Relaxed structures: R32 Ni3S2(01-12) on R-3m SrZrN2(10-14)

3 cells of Ni3S2(01-12) on 3 of SrZrN2(10-14), with [2-201] along [20-2-1]; the film is strained by +2.9% and +1.9% in the plane and −2.1% along its normal. The learned potential PET-MAD placed the film on the substrate, for up to three pairs of terminations. DFT then relaxed up to 6 Å on each side of the interface, with the rest of the substrate held and the rest of the film rigid, and the same atoms of each slab alone.

The interface (60 N, 45 Ni, 30 S, 30 Sr and 30 Zr atoms), relaxed in r2SCAN+rVV10:
195
Lattice="0 7.0762 0 -10.1092 0 0 0 0 50.4" pbc="T T F"
Sr -8.425 6.736 6.958
Sr -5.055 6.736 6.958
Sr -1.685 6.736 6.958
N -6.747 1.75 7.179
N -3.377 1.75 7.179
N -0.007 1.75 7.179
Zr -8.423 3.191 7.388
Zr -5.053 3.191 7.388
Zr -1.683 3.191 7.388
N -6.745 4.767 7.397
N -3.376 4.767 7.397
N -0.006 4.767 7.397
N -8.426 3.311 9.468
N -5.057 3.311 9.468
N -1.687 3.311 9.468
Sr -10.108 1.275 9.629
Sr -6.738 1.275 9.629
Sr -3.368 1.275 9.629
Zr -6.74 4.92 9.59
Zr -3.371 4.92 9.59
Zr -0.001 4.92 9.59
N -8.426 6.377 9.753
N -5.056 6.377 9.753
N -1.687 6.377 9.753
N -6.74 4.934 11.884
N -3.37 4.934 11.884
N 0 4.934 11.884
Sr -8.424 2.919 12.045
Sr -5.055 2.919 12.045
Sr -1.685 2.919 12.045
Zr -8.424 6.458 12.045
Zr -5.055 6.458 12.045
Zr -1.685 6.458 12.045
N -6.74 0.905 12.206
N -3.37 0.905 12.206
N 0 0.905 12.206
N -8.424 6.538 14.321
N -5.055 6.538 14.321
N -1.685 6.538 14.321
Zr -6.74 0.986 14.482
Zr -3.37 0.986 14.482
Zr 0 0.986 14.482
Sr -6.74 4.524 14.482
Sr -3.37 4.524 14.482
Sr 0 4.524 14.482
N -8.424 2.51 14.644
N -5.055 2.51 14.644
N -1.685 2.51 14.644
N -6.74 1.067 16.759
N -3.37 1.067 16.759
N 0 1.067 16.759
Zr -8.424 2.591 16.92
Zr -5.055 2.591 16.92
Zr -1.685 2.591 16.92
Sr -8.424 6.129 16.92
Sr -5.055 6.129 16.92
Sr -1.685 6.129 16.92
N -6.74 4.115 17.081
N -3.37 4.115 17.081
N 0 4.115 17.081
N -8.424 2.671 19.196
N -5.055 2.671 19.196
N -1.685 2.671 19.196
Sr -6.74 0.657 19.358
Sr -3.37 0.657 19.358
Sr 0 0.657 19.358
Zr -6.74 4.195 19.358
Zr -3.37 4.195 19.358
Zr 0 4.195 19.358
N -8.424 5.719 19.519
N -5.055 5.719 19.519
N -1.685 5.719 19.519
N -6.74 4.276 21.634
N -3.37 4.276 21.634
N 0 4.276 21.634
Sr -8.424 2.262 21.795
Sr -5.055 2.262 21.795
Sr -1.685 2.262 21.795
Zr -8.424 5.8 21.795
Zr -5.055 5.8 21.795
Zr -1.685 5.8 21.795
N -6.74 0.248 21.956
N -3.37 0.248 21.956
N 0 0.248 21.956
N -8.424 5.881 24.071
N -5.055 5.881 24.071
N -1.685 5.881 24.071
Zr -6.74 0.329 24.232
Zr -3.37 0.329 24.232
Zr 0 0.329 24.232
Sr -6.74 3.867 24.232
Sr -3.37 3.867 24.232
Sr 0 3.867 24.232
N -8.424 1.853 24.394
N -5.055 1.853 24.394
N -1.685 1.853 24.394
N -6.738 0.419 26.517
N -3.363 0.418 26.497
N -0.003 0.419 26.502
Zr -8.424 1.887 26.653
Zr -5.063 1.873 26.662
Zr -1.686 1.865 26.654
Sr -8.418 5.508 26.691
Sr -5.047 5.523 26.716
Sr -1.688 5.521 26.66
N -10.09 3.478 26.814
N -6.737 3.457 26.794
N -3.375 3.485 26.823
N -1.689 2.08 28.823
N -8.463 2 28.897
N -5.022 2.011 28.867
Zr -6.734 3.533 28.929
Zr -3.315 3.513 28.906
Zr -0.028 3.531 28.928
N -8.389 5.025 29.136
N -1.668 5.068 29.109
N -5.078 5.036 29.19
Sr -6.761 0.045 29.349
Sr -0.025 0.046 29.275
Sr -3.361 0.052 29.468
Ni -8.505 2.14 30.831
Ni -5.03 2.252 30.758
Ni -8.076 4.604 31.019
Ni -1.678 4.996 30.995
Ni -5.376 4.857 31.1
S -6.749 2.865 31.889
S -9.721 0.777 32
S -10.088 4.179 32.021
Ni -1.668 0.427 32.121
S -3.438 1.712 32.114
S -3.464 5.249 32.122
S -6.793 6.328 32.128
Ni -5.618 1.086 32.767
Ni -2.281 3.501 32.788
Ni -8.986 5.967 32.784
Ni -6.827 4.546 33.349
Ni -0.108 2.374 33.376
Ni -3.534 6.996 33.478
Ni -0.577 4.713 34.148
Ni -3.932 2.301 34.202
Ni -7.28 7.022 34.196
S -5.223 0.526 34.868
S -8.604 1.72 34.866
S -1.82 2.915 34.867
S -5.242 4.04 34.852
S -8.572 5.258 34.86
S -1.87 6.437 34.862
Ni -0.617 1.139 35.511
Ni -7.372 3.482 35.519
Ni -4.016 5.823 35.547
Ni -5.258 2.286 36.246
Ni -1.888 4.644 36.246
Ni -8.628 7.003 36.246
Ni -9.054 2.316 36.96
Ni -5.685 4.675 36.96
Ni -2.315 7.034 36.96
S -0.207 0.521 37.629
S -6.947 2.88 37.629
S -3.577 5.239 37.629
S -3.611 1.688 37.657
S -0.241 4.047 37.657
S -6.98 6.405 37.657
Ni -5.724 1.098 38.332
Ni -2.355 3.457 38.332
Ni -9.094 5.816 38.332
Ni -0.26 2.244 39.058
Ni -7 4.603 39.058
Ni -3.63 6.962 39.058
Ni -4.044 2.293 39.745
Ni -0.674 4.652 39.745
Ni -7.414 7.011 39.745
S -5.318 0.485 40.402
S -1.948 2.844 40.402
S -8.687 5.202 40.402
S -8.767 1.632 40.478
S -5.397 3.991 40.478
S -2.027 6.349 40.478
Ni -0.794 1.015 41.173
Ni -7.534 3.373 41.173
Ni -4.164 5.732 41.173
Ni -5.342 2.228 41.815
Ni -1.972 4.586 41.815
Ni -8.712 6.945 41.815
Ni -9.268 2.179 42.663
Ni -5.899 4.538 42.663
Ni -2.529 6.896 42.663
S -0.329 0.286 43.18
S -7.069 2.644 43.18
S -3.699 5.003 43.18
S -3.987 1.34 43.398
S -0.617 3.699 43.398
S -7.357 6.057 43.398
Ni -6.122 0.703 43.508
Ni -2.752 3.061 43.508
Ni -9.492 5.42 43.508

The strained slab of R32 Ni3S2(01-12) alone (45 Ni and 30 S atoms), relaxed in r2SCAN+rVV10:
75
Lattice="0 7.0762 0 -10.1092 0 0 0 0 25.6" pbc="T T F"
S -9.989 0.193 6.72
S -6.659 2.571 6.852
S -3.595 1.705 7.321
Ni -8.543 3.24 7.332
S -0.365 3.931 7.314
S -3.525 5.259 7.319
Ni -1.566 1.174 7.412
S -6.885 6.153 7.378
Ni -8.095 0.902 7.457
Ni -1.405 5.822 7.526
Ni -4.829 3.478 7.666
Ni -9.002 5.699 7.915
Ni -5.627 1.015 8.029
Ni -2.339 3.484 8.07
Ni -5.174 5.73 8.69
Ni -7.061 4.376 8.806
Ni -3.23 7.073 8.787
Ni -0.074 2.303 8.9
Ni -3.926 2.235 9.611
Ni -0.563 4.639 9.582
Ni -7.3 6.926 9.572
S -5.141 0.44 10.203
S -8.592 1.581 10.237
S -1.825 2.813 10.24
S -5.311 3.949 10.209
S -8.591 5.132 10.22
S -1.791 6.344 10.276
Ni -0.606 1.042 10.935
Ni -3.951 5.759 10.907
Ni -7.388 3.34 10.962
Ni -5.244 2.171 11.644
Ni -1.874 4.53 11.644
Ni -8.613 6.888 11.644
Ni -9.04 2.202 12.358
Ni -5.67 4.561 12.358
Ni -2.3 6.919 12.358
S -0.193 0.406 13.027
S -6.933 2.765 13.027
S -3.563 5.124 13.027
S -3.596 1.573 13.055
S -0.227 3.932 13.055
S -6.966 6.291 13.055
Ni -5.71 0.984 13.73
Ni -2.34 3.342 13.73
Ni -9.08 5.701 13.73
Ni -0.246 2.13 14.457
Ni -6.985 4.488 14.457
Ni -3.615 6.847 14.457
Ni -4.029 2.179 15.144
Ni -0.66 4.537 15.144
Ni -7.399 6.896 15.144
S -5.303 0.37 15.8
S -1.933 2.729 15.8
S -8.673 5.088 15.8
S -8.752 1.517 15.876
S -5.383 3.876 15.876
S -2.013 6.235 15.876
Ni -0.78 0.9 16.572
Ni -7.519 3.259 16.572
Ni -4.149 5.617 16.572
Ni -5.328 2.113 17.213
Ni -1.958 4.472 17.213
Ni -8.697 6.83 17.213
Ni -9.254 2.064 18.061
Ni -5.884 4.423 18.061
Ni -2.514 6.782 18.061
S -0.315 0.171 18.578
S -7.054 2.53 18.578
S -3.684 4.888 18.578
S -3.973 1.225 18.796
S -0.603 3.584 18.796
S -7.343 5.943 18.796
Ni -6.107 0.588 18.907
Ni -2.738 2.947 18.907
Ni -9.477 5.305 18.907

The interface (60 N, 45 Ni, 30 S, 30 Sr and 30 Zr atoms), relaxed in r2SCAN+rVV10:
195
Lattice="0 7.0762 0 -10.1092 0 0 0 0 50.4" pbc="T T F"
Sr -8.425 6.736 6.725
Sr -5.055 6.736 6.725
Sr -1.685 6.736 6.725
N -6.747 1.75 6.947
N -3.377 1.75 6.947
N -0.007 1.75 6.947
Zr -8.423 3.191 7.156
Zr -5.053 3.191 7.156
Zr -1.683 3.191 7.156
N -6.745 4.767 7.165
N -3.376 4.767 7.165
N -0.006 4.767 7.165
N -8.426 3.311 9.236
N -5.057 3.311 9.236
N -1.687 3.311 9.236
Sr -10.108 1.275 9.397
Sr -6.738 1.275 9.397
Sr -3.368 1.275 9.397
Zr -6.74 4.92 9.358
Zr -3.371 4.92 9.358
Zr -0.001 4.92 9.358
N -8.426 6.377 9.521
N -5.056 6.377 9.521
N -1.687 6.377 9.521
N -6.74 4.934 11.651
N -3.37 4.934 11.651
N 0 4.934 11.651
Sr -8.424 2.919 11.813
Sr -5.055 2.919 11.813
Sr -1.685 2.919 11.813
Zr -8.424 6.458 11.813
Zr -5.055 6.458 11.813
Zr -1.685 6.458 11.813
N -6.74 0.905 11.974
N -3.37 0.905 11.974
N 0 0.905 11.974
N -8.424 6.538 14.089
N -5.055 6.538 14.089
N -1.685 6.538 14.089
Zr -6.74 0.986 14.25
Zr -3.37 0.986 14.25
Zr 0 0.986 14.25
Sr -6.74 4.524 14.25
Sr -3.37 4.524 14.25
Sr 0 4.524 14.25
N -8.424 2.51 14.412
N -5.055 2.51 14.412
N -1.685 2.51 14.412
N -6.74 1.067 16.526
N -3.37 1.067 16.526
N 0 1.067 16.526
Zr -8.424 2.591 16.688
Zr -5.055 2.591 16.688
Zr -1.685 2.591 16.688
Sr -8.424 6.129 16.688
Sr -5.055 6.129 16.688
Sr -1.685 6.129 16.688
N -6.74 4.115 16.849
N -3.37 4.115 16.849
N 0 4.115 16.849
N -8.424 2.671 18.964
N -5.055 2.671 18.964
N -1.685 2.671 18.964
Sr -6.74 0.657 19.125
Sr -3.37 0.657 19.125
Sr 0 0.657 19.125
Zr -6.74 4.195 19.125
Zr -3.37 4.195 19.125
Zr 0 4.195 19.125
N -8.424 5.719 19.286
N -5.055 5.719 19.286
N -1.685 5.719 19.286
N -6.74 4.276 21.401
N -3.37 4.276 21.401
N 0 4.276 21.401
Sr -8.424 2.262 21.563
Sr -5.055 2.262 21.563
Sr -1.685 2.262 21.563
Zr -8.424 5.8 21.563
Zr -5.055 5.8 21.563
Zr -1.685 5.8 21.563
N -6.74 0.248 21.724
N -3.37 0.248 21.724
N 0 0.248 21.724
N -8.424 5.881 23.839
N -5.055 5.881 23.839
N -1.685 5.881 23.839
Zr -6.74 0.329 24
Zr -3.37 0.329 24
Zr 0 0.329 24
Sr -6.74 3.867 24
Sr -3.37 3.867 24
Sr 0 3.867 24
N -8.424 1.853 24.161
N -5.055 1.853 24.161
N -1.685 1.853 24.161
N -10.1 0.403 26.246
N -6.725 0.427 26.274
N -3.396 0.427 26.291
Zr -8.43 1.852 26.441
Zr -5.04 1.894 26.373
Sr -5.045 5.522 26.405
Zr -1.703 1.874 26.465
Sr -8.453 5.52 26.452
Sr -1.68 5.53 26.532
N -3.385 3.443 26.594
N -6.713 3.461 26.565
N -0.019 3.475 26.613
N -8.431 2.047 28.592
N -1.62 1.984 28.597
Zr -0.018 3.393 28.694
Zr -6.694 3.582 28.655
N -5.086 2.075 28.836
Zr -3.443 3.606 28.757
N -5.014 5.012 28.778
N -8.381 5.098 28.898
N -1.688 5.009 29.036
Sr -6.747 0.08 29.065
Sr -3.403 0.115 29.188
Sr -0.003 0.052 29.389
Ni -8.289 4.799 30.674
Ni -5.167 2.295 30.829
Ni -1.829 4.753 30.914
S -3.118 2.918 31.558
S -6.524 4.049 31.688
S -6.239 0.606 31.778
S -9.947 1.664 31.863
S -9.994 5.11 31.875
S -3.086 6.336 31.891
Ni -1.945 1.151 32.373
Ni -5.22 5.849 32.378
Ni -8.701 3.427 32.538
Ni -6.463 2.3 33.094
Ni -3.14 4.545 33.111
Ni -9.913 6.942 33.101
Ni -6.95 4.654 33.814
Ni -0.24 2.264 33.918
Ni -3.567 6.998 33.903
S -1.484 0.502 34.535
S -4.846 5.195 34.511
S -8.263 6.373 34.531
S -4.872 1.649 34.572
S -8.183 2.846 34.571
S -1.532 3.986 34.577
Ni -7.012 1.065 35.205
Ni -3.655 3.417 35.229
Ni -0.284 5.779 35.215
Ni -8.267 4.603 35.929
Ni -4.915 6.939 35.941
Ni -1.546 2.227 35.959
Ni -5.341 2.252 36.652
Ni -1.971 4.611 36.652
Ni -8.711 6.97 36.652
S -6.603 0.457 37.321
S -10.007 1.624 37.349
S -3.234 2.816 37.321
S -6.637 3.982 37.349
S -9.973 5.174 37.321
S -3.267 6.341 37.349
Ni -2.011 1.034 38.024
Ni -8.751 3.393 38.024
Ni -5.381 5.751 38.024
Ni -6.632 2.199 38.735
Ni -3.262 4.557 38.735
Ni -10.002 6.916 38.735
Ni -0.296 2.236 39.425
Ni -7.035 4.595 39.425
Ni -3.666 6.954 39.425
S -1.625 0.37 40.127
S -5.031 1.609 40.118
S -8.365 2.728 40.127
S -1.661 3.967 40.118
S -4.995 5.087 40.127
S -8.401 6.326 40.118
Ni -7.189 1.017 40.878
Ni -3.819 3.376 40.878
Ni -0.45 5.734 40.878
Ni -1.691 2.144 41.323
Ni -8.431 4.503 41.323
Ni -5.061 6.861 41.323
Ni -2.715 0.051 42.083
Ni -9.455 2.41 42.083
Ni -6.085 4.769 42.083
Ni -5.338 1.991 42.344
Ni -1.968 4.35 42.344
Ni -8.708 6.709 42.344
S -3.181 2.178 42.801
S -9.92 4.537 42.801
S -6.55 6.896 42.801
Ni -7.56 1.614 43.444
Ni -4.19 3.973 43.444
Ni -0.82 6.331 43.444
S -9.692 1.033 43.726
S -6.323 3.392 43.726
S -2.953 5.75 43.726

The strained slab of R32 Ni3S2(01-12) alone (45 Ni and 30 S atoms), relaxed in r2SCAN+rVV10:
75
Lattice="0 7.0762 0 -10.1092 0 0 0 0 25.6" pbc="T T F"
S -5.848 0.614 6.746
S -2.478 2.973 6.746
S -9.218 5.332 6.746
S -9.524 1.46 7.059
S -6.155 3.818 7.059
S -2.785 6.177 7.059
Ni -4.411 2.311 7.439
Ni -1.042 4.669 7.439
Ni -7.781 7.028 7.44
Ni -1.785 1.067 7.539
Ni -8.524 3.425 7.539
Ni -5.154 5.784 7.539
Ni -6.599 2.101 8.365
Ni -3.23 4.46 8.365
Ni -9.97 6.818 8.365
Ni -0.212 2.296 8.949
Ni -6.951 4.655 8.949
Ni -3.582 7.014 8.95
S -1.498 0.466 9.723
S -8.237 2.825 9.723
S -4.868 5.183 9.723
S -4.911 1.623 9.751
S -1.541 3.981 9.751
S -8.281 6.34 9.751
Ni -7.07 1.013 10.451
Ni -3.701 3.371 10.451
Ni -0.331 5.73 10.451
Ni -1.535 2.193 11.1
Ni -8.275 4.551 11.1
Ni -4.905 6.91 11.1
Ni -5.357 2.204 11.85
Ni -1.987 4.562 11.85
Ni -8.727 6.921 11.85
S -6.619 0.408 12.519
S -10.022 1.575 12.547
S -3.249 2.767 12.519
S -6.653 3.934 12.547
S -9.989 5.126 12.519
S -3.283 6.293 12.547
Ni -2.027 0.985 13.222
Ni -8.766 3.344 13.222
Ni -5.397 5.703 13.222
Ni -6.648 2.15 13.934
Ni -3.278 4.509 13.934
Ni -10.017 6.867 13.934
Ni -0.312 2.187 14.623
Ni -7.051 4.546 14.623
Ni -3.682 6.905 14.623
S -1.641 0.321 15.325
S -5.047 1.56 15.317
S -8.381 2.68 15.325
S -1.677 3.919 15.317
S -5.011 5.038 15.325
S -8.417 6.277 15.317
Ni -7.205 0.968 16.076
Ni -3.835 3.327 16.076
Ni -0.465 5.686 16.076
Ni -1.707 2.095 16.521
Ni -8.446 4.454 16.521
Ni -5.077 6.813 16.521
Ni -2.731 0.002 17.282
Ni -9.47 2.361 17.282
Ni -6.101 4.72 17.282
Ni -5.354 1.943 17.542
Ni -1.984 4.301 17.542
Ni -8.724 6.66 17.542
S -3.196 2.13 17.999
S -9.936 4.488 17.999
S -6.566 6.847 17.999
Ni -7.575 1.565 18.642
Ni -4.205 3.924 18.642
Ni -0.836 6.283 18.642
S -9.708 0.984 18.924
S -6.338 3.343 18.924
S -2.969 5.702 18.924

The interface (60 N, 45 Ni, 30 S, 30 Sr and 30 Zr atoms), relaxed in r2SCAN+rVV10:
195
Lattice="0 7.0762 0 -10.1092 0 0 0 0 51.84" pbc="T T F"
Sr -8.425 6.736 6.594
Sr -5.055 6.736 6.594
Sr -1.685 6.736 6.594
N -6.747 1.75 6.816
N -3.377 1.75 6.816
N -0.007 1.75 6.816
Zr -8.423 3.191 7.024
Zr -5.053 3.191 7.024
Zr -1.683 3.191 7.024
N -6.745 4.767 7.033
N -3.376 4.767 7.033
N -0.006 4.767 7.033
N -8.426 3.311 9.104
N -5.057 3.311 9.104
N -1.687 3.311 9.104
Zr -6.74 4.92 9.226
Zr -3.371 4.92 9.226
Zr -0.001 4.92 9.226
Sr -10.108 1.275 9.265
Sr -6.738 1.275 9.265
Sr -3.368 1.275 9.265
N -8.426 6.377 9.389
N -5.056 6.377 9.389
N -1.687 6.377 9.389
N -6.74 4.934 11.52
N -3.37 4.934 11.52
N 0 4.934 11.52
Sr -8.424 2.919 11.681
Sr -5.055 2.919 11.681
Sr -1.685 2.919 11.681
Zr -8.424 6.458 11.681
Zr -5.055 6.458 11.681
Zr -1.685 6.458 11.681
N -6.74 0.905 11.842
N -3.37 0.905 11.842
N 0 0.905 11.842
N -8.424 6.538 13.957
N -5.055 6.538 13.957
N -1.685 6.538 13.957
Zr -6.74 0.986 14.118
Zr -3.37 0.986 14.118
Zr 0 0.986 14.118
Sr -6.74 4.524 14.118
Sr -3.37 4.524 14.118
Sr 0 4.524 14.118
N -8.424 2.51 14.28
N -5.055 2.51 14.28
N -1.685 2.51 14.28
N -6.74 1.067 16.395
N -3.37 1.067 16.395
N 0 1.067 16.395
Zr -8.424 2.591 16.556
Zr -5.055 2.591 16.556
Zr -1.685 2.591 16.556
Sr -8.424 6.129 16.556
Sr -5.055 6.129 16.556
Sr -1.685 6.129 16.556
N -6.74 4.115 16.717
N -3.37 4.115 16.717
N 0 4.115 16.717
N -8.424 2.671 18.832
N -5.055 2.671 18.832
N -1.685 2.671 18.832
Sr -6.74 0.657 18.993
Sr -3.37 0.657 18.993
Sr 0 0.657 18.993
Zr -6.74 4.195 18.993
Zr -3.37 4.195 18.993
Zr 0 4.195 18.993
N -8.424 5.719 19.155
N -5.055 5.719 19.155
N -1.685 5.719 19.155
N -6.74 4.276 21.27
N -3.37 4.276 21.27
N 0 4.276 21.27
Sr -8.424 2.262 21.431
Sr -5.055 2.262 21.431
Sr -1.685 2.262 21.431
Zr -8.424 5.8 21.431
Zr -5.055 5.8 21.431
Zr -1.685 5.8 21.431
N -6.74 0.248 21.592
N -3.37 0.248 21.592
N 0 0.248 21.592
N -8.424 5.881 23.707
N -5.055 5.881 23.707
N -1.685 5.881 23.707
Zr -6.74 0.329 23.868
Zr -3.37 0.329 23.868
Zr 0 0.329 23.868
Sr -6.74 3.867 23.868
Sr -3.37 3.867 23.868
Sr 0 3.867 23.868
N -8.424 1.853 24.03
N -5.055 1.853 24.03
N -1.685 1.853 24.03
N -3.377 0.41 26.145
N -0.008 0.416 26.119
N -6.732 0.405 26.157
Zr -5.054 1.85 26.276
Zr -1.668 1.856 26.306
Sr -5.071 5.497 26.262
Sr -1.661 5.519 26.32
Zr -8.452 1.872 26.366
N -3.363 3.457 26.437
Sr -8.456 5.542 26.43
N -10.107 3.468 26.49
N -6.756 3.481 26.469
N -8.4 1.987 28.505
N -5.067 2.029 28.485
N -1.669 2.011 28.496
Zr -6.645 3.505 28.535
Zr -3.384 3.552 28.512
Zr -0.117 3.51 28.611
N -5.025 4.964 28.653
N -1.673 4.987 28.751
Sr -3.417 7.055 28.874
Sr -6.737 0.115 28.999
N -8.412 5.069 29.024
Sr -0.087 0.105 29.4
Ni -8.111 4.767 30.832
S -9.624 3.19 31.382
S -6.172 5.586 31.413
S -2.885 0.89 31.496
Ni -4.912 0.136 32.042
Ni -1.538 2.529 31.994
Ni -6.411 3.998 32.792
Ni -9.539 1.684 32.907
Ni -2.831 6.372 32.946
Ni -0.024 4.044 33.358
Ni -6.814 6.346 33.395
Ni -3.408 1.682 33.467
S -7.994 0.949 34.122
S -1.291 2.193 34.129
S -4.731 3.346 34.083
S -8.066 4.522 34.106
S -1.239 5.692 34.124
S -4.666 6.876 34.154
Ni -0.076 0.4 34.818
Ni -6.838 2.745 34.805
Ni -3.482 5.086 34.829
Ni -4.71 1.549 35.51
Ni -1.315 3.91 35.494
Ni -8.066 6.25 35.495
Ni -8.485 1.558 36.224
Ni -5.131 3.918 36.219
Ni -1.756 6.277 36.215
S -3.066 0.914 36.915
S -6.385 2.117 36.908
S -9.805 3.273 36.915
S -3.013 4.464 36.903
S -6.435 5.632 36.915
S -9.751 6.831 36.904
Ni -5.179 0.324 37.59
Ni -1.81 2.683 37.59
Ni -8.549 5.042 37.59
Ni -9.8 1.489 38.301
Ni -6.43 3.848 38.301
Ni -3.061 6.206 38.301
Ni -3.487 1.52 39.016
Ni -0.118 3.878 39.016
Ni -6.857 6.237 39.016
S -8.153 0.891 39.712
S -1.38 2.083 39.685
S -4.783 3.25 39.712
S -8.119 4.442 39.685
S -1.413 5.609 39.712
S -4.75 6.801 39.685
Ni -0.176 0.287 40.393
Ni -6.916 2.646 40.393
Ni -3.546 5.004 40.393
Ni -4.792 1.471 41.106
Ni -1.422 3.83 41.106
Ni -8.161 6.189 41.106
Ni -8.612 1.493 41.816
Ni -5.242 3.852 41.816
Ni -1.873 6.211 41.816
S -3.163 0.867 42.497
S -6.517 2.009 42.467
S -9.902 3.226 42.497
S -3.147 4.367 42.467
S -6.533 5.585 42.497
S -9.887 6.726 42.467
Ni -5.325 0.355 43.216
Ni -1.956 2.714 43.216
Ni -8.695 5.073 43.216
Ni -10.097 1.32 43.714
Ni -6.727 3.679 43.714
Ni -3.357 6.037 43.714
Ni -3.292 1.194 44.616
Ni -10.031 3.553 44.616
Ni -6.662 5.911 44.616
S -1.368 2.025 45.249
S -8.107 4.384 45.249
S -4.738 6.743 45.249

The strained slab of R32 Ni3S2(01-12) alone (45 Ni and 30 S atoms), relaxed in r2SCAN+rVV10:
75
Lattice="0 7.0762 0 -10.1092 0 0 0 0 28" pbc="T T F"
S -2.985 0.804 7.064
S -9.724 3.163 7.064
S -6.354 5.521 7.064
Ni -4.955 0.026 7.683
Ni -1.585 2.385 7.683
Ni -8.324 4.744 7.683
Ni -9.582 1.614 8.571
Ni -6.212 3.972 8.571
Ni -2.843 6.331 8.571
Ni -3.45 1.581 9.096
Ni -0.08 3.94 9.096
Ni -6.82 6.299 9.096
S -8.028 0.928 9.818
S -1.335 2.127 9.811
S -4.658 3.287 9.818
S -8.075 4.486 9.811
S -1.289 5.645 9.818
S -4.705 6.845 9.811
Ni -0.105 0.347 10.51
Ni -6.845 2.705 10.51
Ni -3.475 5.064 10.51
Ni -4.716 1.5 11.197
Ni -1.346 3.859 11.197
Ni -8.085 6.218 11.197
Ni -8.504 1.525 11.92
Ni -5.134 3.884 11.92
Ni -1.764 6.242 11.92
S -3.087 0.87 12.612
S -6.395 2.072 12.6
S -9.826 3.228 12.612
S -3.025 4.43 12.6
S -6.456 5.587 12.612
S -9.764 6.789 12.6
Ni -5.2 0.28 13.287
Ni -1.83 2.638 13.287
Ni -8.57 4.997 13.287
Ni -9.821 1.444 13.999
Ni -6.451 3.803 13.999
Ni -3.082 6.162 13.999
Ni -3.508 1.475 14.713
Ni -0.139 3.834 14.713
Ni -6.878 6.193 14.713
S -8.174 0.847 15.41
S -1.401 2.038 15.382
S -4.804 3.206 15.41
S -8.14 4.397 15.382
S -1.434 5.564 15.41
S -4.771 6.756 15.382
Ni -0.197 0.242 16.09
Ni -6.937 2.601 16.09
Ni -3.567 4.96 16.09
Ni -4.812 1.427 16.803
Ni -1.443 3.785 16.803
Ni -8.182 6.144 16.803
Ni -8.633 1.449 17.513
Ni -5.263 3.807 17.513
Ni -1.893 6.166 17.513
S -3.184 0.823 18.195
S -6.538 1.964 18.164
S -9.923 3.181 18.195
S -3.168 4.323 18.164
S -6.553 5.54 18.195
S -9.908 6.681 18.164
Ni -5.346 0.311 18.913
Ni -1.976 2.67 18.913
Ni -8.716 5.028 18.913
Ni -0.009 1.275 19.411
Ni -6.748 3.634 19.411
Ni -3.378 5.993 19.411
Ni -3.313 1.149 20.313
Ni -10.052 3.508 20.313
Ni -6.683 5.867 20.313
S -1.389 1.981 20.946
S -8.128 4.34 20.946
S -4.759 6.698 20.946
